Relaxed structures: Mg3PdGa2Al3

In Mg3PdGa2Al3, every Pd atom was replaced by Cu, Zn or Ag. Each began in the structure of Mg3PdGa2Al3, and the atoms and the lattice relaxed within its symmetry.

Mg3PdGa2Al3 (P-62m), relaxed in r2SCAN (our DFT code) (doubtful: two programs disagree under PBEsol):
{"group": "P-62m", "cell": {"a": 6.784, "c": 4.003}, "sites": [["Al", "3g", 0, 0.2439, 0.5], ["Ga", "2d", "1/3", "2/3", 0.5], ["Mg", "3f", 0, 0.5966, 0], ["Pd", "1a", 0, 0, 0]]}

Mg3PdGa2Al3 (P-62m), relaxed in PBEsol (our DFT code) (doubtful: two programs disagree under PBEsol):
{"group": "P-62m", "cell": {"a": 6.818, "c": 3.949}, "sites": [["Al", "3g", 0, 0.2451, 0.5], ["Ga", "2d", "1/3", "2/3", 0.5], ["Mg", "3f", 0, 0.5987, 0], ["Pd", "1a", 0, 0, 0]]}

Mg3PdGa2Al3 (P-62m), relaxed in rev-vdW-DF2 (VASP):
{"group": "P-62m", "cell": {"a": 6.865, "c": 3.949}, "sites": [["Al", "3g", 0, 0.2466, 0.5], ["Ga", "2d", "1/3", "2/3", 0.5], ["Mg", "3f", 0, 0.6003, 0], ["Pd", "1a", 0, 0, 0]]}

Mg3PdGa2Al3 (P-62m), relaxed in vdW-DF3-opt1 (Quantum ESPRESSO):
{"group": "P-62m", "cell": {"a": 6.82, "c": 3.943}, "sites": [["Al", "3g", 0, 0.2467, 0.5], ["Ga", "2d", "1/3", "2/3", 0.5], ["Mg", "3f", 0, 0.5996, 0], ["Pd", "1a", 0, 0, 0]]}

Mg3PdGa2Al3 (P-62m), relaxed in r2SCAN+SOC (our DFT code):
{"group": "P-62m", "cell": {"a": 6.791, "c": 3.996}, "sites": [["Al", "3g", 0, 0.2441, 0.5], ["Ga", "2d", "1/3", "2/3", 0.5], ["Mg", "3f", 0, 0.597, 0], ["Pd", "1a", 0, 0, 0]]}

Mg3PdGa2Al3 (P-62m), relaxed in HSE06 (our DFT code):
{"group": "P-62m", "cell": {"a": 6.829, "c": 4.001}, "sites": [["Al", "3g", 0, 0.244, 0.5], ["Ga", "2d", "1/3", "2/3", 0.5], ["Mg", "3f", 0, 0.5994, 0], ["Pd", "1a", 0, 0, 0]]}

Mg3CuGa2Al3 (P-62m), relaxed in PBEsol (our DFT code) (doubtful: two programs disagree under PBEsol):
{"group": "P-62m", "cell": {"a": 6.803, "c": 3.879}, "sites": [["Al", "3g", 0, 0.2406, 0.5], ["Cu", "1a", 0, 0, 0], ["Ga", "2d", "1/3", "2/3", 0.5], ["Mg", "3f", 0, 0.6031, 0]]}

Mg3CuGa2Al3 (P-62m), relaxed in rev-vdW-DF2 (VASP):
{"group": "P-62m", "cell": {"a": 6.841, "c": 3.895}, "sites": [["Al", "3g", 0, 0.2417, 0.5], ["Cu", "1a", 0, 0, 0], ["Ga", "2d", "1/3", "2/3", 0.5], ["Mg", "3f", 0, 0.604, 0]]}

Mg3CuGa2Al3 (P-62m), relaxed in vdW-DF3-opt1 (Quantum ESPRESSO):
{"group": "P-62m", "cell": {"a": 6.798, "c": 3.871}, "sites": [["Al", "3g", 0, 0.2414, 0.5], ["Cu", "1a", 0, 0, 0], ["Ga", "2d", "1/3", "2/3", 0.5], ["Mg", "3f", 0, 0.604, 0]]}

Mg3CuGa2Al3 (P-62m), relaxed in r2SCAN+SOC (our DFT code):
{"group": "P-62m", "cell": {"a": 6.773, "c": 3.924}, "sites": [["Al", "3g", 0, 0.2387, 0.5], ["Cu", "1a", 0, 0, 0], ["Ga", "2d", "1/3", "2/3", 0.5], ["Mg", "3f", 0, 0.6023, 0]]}

Mg3CuGa2Al3 (P-62m), relaxed in HSE06 (our DFT code):
{"group": "P-62m", "cell": {"a": 6.811, "c": 3.955}, "sites": [["Al", "3g", 0, 0.2394, 0.5], ["Cu", "1a", 0, 0, 0], ["Ga", "2d", "1/3", "2/3", 0.5], ["Mg", "3f", 0, 0.6031, 0]]}

Mg3ZnGa2Al3 (P-62m), relaxed in PBEsol (our DFT code) (doubtful: two programs disagree under PBEsol):
{"group": "P-62m", "cell": {"a": 6.822, "c": 3.997}, "sites": [["Al", "3g", 0, 0.2474, 0.5], ["Ga", "2d", "1/3", "2/3", 0.5], ["Mg", "3f", 0, 0.5952, 0], ["Zn", "1a", 0, 0, 0]]}

Mg3ZnGa2Al3 (P-62m), relaxed in rev-vdW-DF2 (VASP):
{"group": "P-62m", "cell": {"a": 6.862, "c": 4.017}, "sites": [["Al", "3g", 0, 0.2488, 0.5], ["Ga", "2d", "1/3", "2/3", 0.5], ["Mg", "3f", 0, 0.5963, 0], ["Zn", "1a", 0, 0, 0]]}

Mg3ZnGa2Al3 (P-62m), relaxed in vdW-DF3-opt1 (Quantum ESPRESSO):
{"group": "P-62m", "cell": {"a": 6.819, "c": 3.99}, "sites": [["Al", "3g", 0, 0.2483, 0.5], ["Ga", "2d", "1/3", "2/3", 0.5], ["Mg", "3f", 0, 0.5963, 0], ["Zn", "1a", 0, 0, 0]]}

Mg3ZnGa2Al3 (P-62m), relaxed in r2SCAN+SOC (our DFT code):
{"group": "P-62m", "cell": {"a": 6.814, "c": 4.005}, "sites": [["Al", "3g", 0, 0.2471, 0.5], ["Ga", "2d", "1/3", "2/3", 0.5], ["Mg", "3f", 0, 0.5951, 0], ["Zn", "1a", 0, 0, 0]]}

Mg3ZnGa2Al3 (P-62m), relaxed in HSE06 (our DFT code):
{"group": "P-62m", "cell": {"a": 6.87, "c": 4.03}, "sites": [["Al", "3g", 0, 0.2483, 0.5], ["Ga", "2d", "1/3", "2/3", 0.5], ["Mg", "3f", 0, 0.5959, 0], ["Zn", "1a", 0, 0, 0]]}

Mg3AgGa2Al3 (P-62m), relaxed in PBEsol (our DFT code) (doubtful: two programs disagree under PBEsol):
{"group": "P-62m", "cell": {"a": 6.79, "c": 4.103}, "sites": [["Ag", "1a", 0, 0, 0], ["Al", "3g", 0, 0.2481, 0.5], ["Ga", "2d", "1/3", "2/3", 0.5], ["Mg", "3f", 0, 0.5884, 0]]}

Mg3AgGa2Al3 (P-62m), relaxed in rev-vdW-DF2 (VASP):
{"group": "P-62m", "cell": {"a": 6.825, "c": 4.124}, "sites": [["Ag", "1a", 0, 0, 0], ["Al", "3g", 0, 0.2494, 0.5], ["Ga", "2d", "1/3", "2/3", 0.5], ["Mg", "3f", 0, 0.5892, 0]]}

Mg3AgGa2Al3 (P-62m), relaxed in vdW-DF3-opt1 (Quantum ESPRESSO):
{"group": "P-62m", "cell": {"a": 6.794, "c": 4.098}, "sites": [["Ag", "1a", 0, 0, 0], ["Al", "3g", 0, 0.2498, 0.5], ["Ga", "2d", "1/3", "2/3", 0.5], ["Mg", "3f", 0, 0.5893, 0]]}

Mg3AgGa2Al3 (P-62m), relaxed in r2SCAN+SOC (our DFT code):
{"group": "P-62m", "cell": {"a": 6.78, "c": 4.13}, "sites": [["Ag", "1a", 0, 0, 0], ["Al", "3g", 0, 0.2479, 0.5], ["Ga", "2d", "1/3", "2/3", 0.5], ["Mg", "3f", 0, 0.5869, 0]]}

Mg3AgGa2Al3 (P-62m), relaxed in HSE06 (our DFT code):
{"group": "P-62m", "cell": {"a": 6.826, "c": 4.142}, "sites": [["Ag", "1a", 0, 0, 0], ["Al", "3g", 0, 0.2483, 0.5], ["Ga", "2d", "1/3", "2/3", 0.5], ["Mg", "3f", 0, 0.5884, 0]]}
